Relaxed structures: Pnma LaFeO3(100) on Pm-3m SrTiO3(110)

1 cell of LaFeO3(100) on 2 of SrTiO3(110), with [001] along [1-10]; the film is strained by −0.2% and −0.3% in the plane and +0.2% along its normal. The learned potential PET-MAD placed the film on the substrate, for up to three pairs of terminations. DFT then relaxed up to 6 Å on each side of the interface, with the rest of the substrate held and the rest of the film rigid, and the same atoms of each slab alone.

The interface (14 Fe, 14 La, 84 O, 14 Sr and 14 Ti atoms), relaxed in r2SCAN+rVV10:
140
Lattice="0 5.5182 0 -7.804 0 0 0 0 51.2" pbc="T T F"
O -5.85 4.438 6.686
O -1.948 4.438 6.686
O -7.802 2.602 7.591
O -3.9 2.602 7.591
Ti -5.852 3.034 7.714
Ti -1.95 3.034 7.714
Sr -7.802 0.075 7.768
Sr -3.901 0.075 7.768
O -5.852 1.203 9.004
O -1.95 1.203 9.004
O -5.854 3.964 9.264
O -1.952 3.964 9.264
Ti -5.851 0.065 10.492
Ti -1.949 0.065 10.492
Sr -7.803 2.793 10.538
Sr -3.901 2.793 10.538
O -3.902 5.502 10.499
O 0 5.502 10.499
O -5.853 1.38 11.884
O -1.951 1.38 11.884
O -5.853 4.139 11.884
O -1.951 4.139 11.884
Sr -3.902 0 13.264
Sr 0 0 13.264
Ti -5.853 2.759 13.264
O -3.902 2.759 13.264
Ti -1.951 2.759 13.264
O 0 2.759 13.264
O -5.853 1.38 14.644
O -1.951 1.38 14.644
O -5.853 4.139 14.644
O -1.951 4.139 14.644
Ti -5.853 0 16.023
O -3.902 0 16.023
Ti -1.951 0 16.023
O 0 0 16.023
Sr -3.902 2.759 16.023
Sr 0 2.759 16.023
O -5.853 1.38 17.403
O -1.951 1.38 17.403
O -5.853 4.139 17.403
O -1.951 4.139 17.403
Sr -3.902 0 18.782
Sr 0 0 18.782
Ti -5.853 2.759 18.782
O -3.902 2.759 18.782
Ti -1.951 2.759 18.782
O 0 2.759 18.782
O -5.881 4.162 20.13
O -1.917 4.16 20.131
O -5.811 1.398 20.18
O -1.988 1.397 20.18
O -7.799 0.103 21.527
Sr -3.911 2.756 21.526
Sr -0.009 2.75 21.508
O -3.897 5.413 21.544
Ti -5.868 5.512 21.536
Ti -1.971 5.51 21.537
O -5.972 4.077 22.846
O -1.825 4.082 22.849
O -5.748 1.321 22.961
O -2.048 1.326 22.96
Sr -0.006 5.511 24.243
Sr -3.908 0.023 24.33
O -7.801 2.527 24.338
Ti -5.849 2.775 24.278
Ti -1.972 2.776 24.279
O -3.9 2.977 24.27
O -6.061 4.178 25.562
O -1.739 4.173 25.567
O -5.62 1.525 25.762
O -2.18 1.521 25.76
La -0.001 2.772 26.95
Fe -5.835 5.509 27.038
Fe -1.971 5.508 27.038
O 0 0.369 27.094
La -3.904 2.745 27.132
O -3.902 5.139 27.059
O -6.164 3.997 28.276
O -1.637 4 28.281
O -5.556 1.249 28.562
O -2.25 1.249 28.561
O -3.9 3.172 29.719
La -0.003 5.49 29.652
Fe -5.846 2.774 29.807
Fe -1.958 2.771 29.805
La -3.906 0.043 29.926
O 0 2.361 29.852
O -6.157 4.326 31.008
O -1.652 4.314 31.02
O -5.564 1.576 31.369
O -2.218 1.552 31.375
La -0.005 2.806 32.414
O -3.923 5.164 32.498
Fe -5.851 0.011 32.575
Fe -1.95 0.013 32.575
O -7.781 0.374 32.649
La -3.894 2.736 32.734
O -6.135 3.963 33.776
O -1.681 3.987 33.771
O -2.236 1.204 34.147
O -5.584 1.229 34.152
La -7.796 5.493 35.192
O -3.88 3.133 35.275
O -0.021 2.405 35.424
Fe -5.852 2.771 35.351
Fe -1.949 2.771 35.35
La -3.908 0.049 35.512
O -6.121 4.311 36.55
O -1.661 4.336 36.556
O -5.564 1.576 36.923
O -2.218 1.552 36.928
La -0.005 2.806 37.968
Fe -5.851 0.011 38.129
Fe -1.95 0.013 38.129
O -3.923 5.164 38.052
O -7.781 0.374 38.202
La -3.894 2.736 38.288
O -6.135 3.963 39.33
O -1.681 3.987 39.325
O -5.561 1.232 39.682
O -2.231 1.241 39.672
La -7.798 5.515 40.695
O -0.002 2.404 40.92
Fe -5.869 2.757 40.895
Fe -1.933 2.76 40.9
O -3.898 3.1 40.911
La -3.9 0.094 41.07
O -6.113 4.354 41.966
O -1.681 4.357 41.964
O -5.625 1.551 42.529
O -2.178 1.552 42.527
La -7.803 2.825 43.547
O -3.9 5.344 43.569
Fe -5.931 5.384 43.56
Fe -1.867 5.385 43.559
O -7.802 0.413 43.735
La -3.902 2.933 43.775
O -5.943 3.807 44.608
O -1.861 3.806 44.603

The strained slab of Pnma LaFeO3(100) alone (14 Fe, 14 La and 42 O atoms), relaxed in r2SCAN+rVV10:
70
Lattice="0 5.5182 0 -7.804 0 0 0 0 32" pbc="T T F"
O -5.768 1.766 6.733
O -2.039 1.767 6.734
O -3.903 5.13 7.535
La 0 2.627 7.559
Fe -5.773 0.145 7.719
Fe -2.034 0.146 7.719
O -0.003 0.172 7.746
La -3.904 2.74 7.791
O -6.082 3.944 8.797
O -1.722 3.943 8.8
O -5.576 1.138 9.342
O -2.233 1.137 9.343
La -0.004 5.433 10.248
O -0.001 2.371 10.431
Fe -5.846 2.766 10.429
Fe -1.96 2.764 10.425
O -3.901 3.129 10.403
La -3.907 0.003 10.653
O -6.163 4.296 11.642
O -1.649 4.285 11.653
O -2.219 1.536 12.021
O -5.565 1.56 12.015
La -0.006 2.79 13.06
O -3.923 5.147 13.144
Fe -5.851 5.513 13.221
Fe -1.95 5.514 13.221
O -7.781 0.358 13.294
La -3.895 2.719 13.38
O -6.136 3.946 14.422
O -1.681 3.97 14.417
O -5.584 1.213 14.798
O -2.236 1.187 14.793
La -7.796 5.476 15.838
O -3.88 3.116 15.921
Fe -5.853 2.754 15.997
Fe -1.95 2.755 15.996
O -0.021 2.388 16.07
La -3.908 0.033 16.157
O -6.121 4.294 17.196
O -1.662 4.319 17.202
O -2.219 1.536 17.574
O -5.565 1.56 17.569
La -0.006 2.79 18.614
O -3.923 5.147 18.698
O -7.781 0.358 18.848
Fe -5.851 5.513 18.775
Fe -1.95 5.514 18.775
La -3.895 2.719 18.934
O -6.136 3.946 19.976
O -1.681 3.97 19.971
O -5.561 1.216 20.328
O -2.231 1.224 20.318
La -7.798 5.499 21.341
Fe -5.869 2.741 21.541
Fe -1.934 2.744 21.545
O -0.003 2.388 21.566
O -3.899 3.084 21.557
La -3.9 0.077 21.716
O -6.113 4.338 22.612
O -1.681 4.34 22.61
O -5.626 1.534 23.174
O -2.179 1.536 23.173
La -7.803 2.808 24.192
O -3.9 5.327 24.215
Fe -5.932 5.367 24.206
Fe -1.867 5.369 24.205
O -7.802 0.396 24.381
La -3.902 2.916 24.421
O -1.861 3.789 25.249
O -5.943 3.79 25.254

The strained slab of Pnma LaFeO3(100) alone (14 Fe, 14 La and 42 O atoms), relaxed in r2SCAN+rVV10:
70
Lattice="0 5.5182 0 -7.804 0 0 0 0 32" pbc="T T F"
O -1.927 1.949 6.684
O -5.865 3.722 6.741
Fe -1.897 0.3 7.646
O -7.744 0.234 7.651
La -3.804 2.869 7.7
Fe -5.845 5.341 7.707
O -3.793 5.317 7.669
La -7.718 2.762 7.759
O -5.574 1.573 8.756
O -1.675 4.099 8.985
O -2.13 1.293 9.227
O -6.043 4.391 9.369
La -3.9 0.043 10.328
O -7.757 2.385 10.393
Fe -5.841 2.757 10.455
Fe -1.902 2.752 10.472
O -3.872 3.129 10.458
La -0.053 5.493 10.535
O -5.544 1.216 11.639
O -2.26 1.258 11.754
O -6.108 3.983 12.024
O -1.65 3.959 12.019
O -0.009 0.371 13.148
La -3.895 2.729 13.064
Fe -5.84 0.004 13.225
Fe -1.937 0.006 13.225
O -3.867 5.161 13.298
La -7.784 2.799 13.384
O -5.571 1.548 14.421
O -2.221 1.572 14.426
O -6.126 4.331 14.797
O -1.669 4.306 14.802
La -3.882 0.043 15.842
O -7.77 2.402 15.925
Fe -5.839 2.764 16
Fe -1.938 2.764 16.001
O -3.911 3.131 16.074
La -7.798 5.486 16.161
O -5.551 1.2 17.206
O -2.207 1.224 17.2
O -6.108 3.983 17.578
O -1.65 3.959 17.572
La -3.895 2.729 18.617
O -0.009 0.371 18.702
Fe -5.84 0.004 18.778
Fe -1.937 0.006 18.779
La -7.784 2.799 18.938
O -3.867 5.161 18.852
O -5.571 1.548 19.974
O -2.221 1.572 19.98
O -1.639 4.269 20.213
O -6.14 4.319 20.352
La -3.805 0.051 21.459
O -7.78 2.471 21.548
Fe -5.836 2.752 21.49
Fe -1.987 2.797 21.508
O -3.96 3.155 21.585
La -0.015 5.497 21.661
O -5.66 1.172 22.615
O -1.763 4.249 22.727
O -2.2 1.467 22.881
O -6.083 4.026 23.355
Fe -5.798 0.169 24.25
La -3.952 2.708 24.218
La -0.082 2.617 24.291
O -3.855 5.348 24.331
O -0.202 0.233 24.368
Fe -1.98 5.124 24.364
O -5.821 1.714 25.264
O -1.966 3.488 25.321
